Relaxed crystal structures

Na2N2F (R-3m), relaxed in r2SCAN+rVV10:
{"group": "R-3m", "cell": {"a": 3.216, "c": 21.092}, "sites": [["Na", "6c", 0, 0, 0.2697], ["N", "6c", 0, 0, 0.4724], ["F", "3a", 0, 0, 0]]}

KSrN4 (C2/m), relaxed in r2SCAN+rVV10:
{"group": "C2/m", "cell": {"a": 7.224, "b": 4.164, "c": 7.563, "beta": 120.27}, "sites": [["K", "2a", 0, 0, 0], ["Sr", "2d", 0, 0.5, 0.5], ["N", "4i", 0.1821, 0, 0.7664], ["N", "4i", 0.2805, 0, 0.6763]]}

KSrN4 (I41/amd), relaxed in r2SCAN+rVV10:
{"group": "I4_1/amd", "origin": 1, "cell": {"a": 5.49, "c": 12.829}, "sites": [["Sr", "4a", 0, 0, 0], ["K", "4b", 0, 0, 0.5], ["N", "8e", 0, 0, 0.1967], ["N", "8e", 0, 0, 0.2907]]}
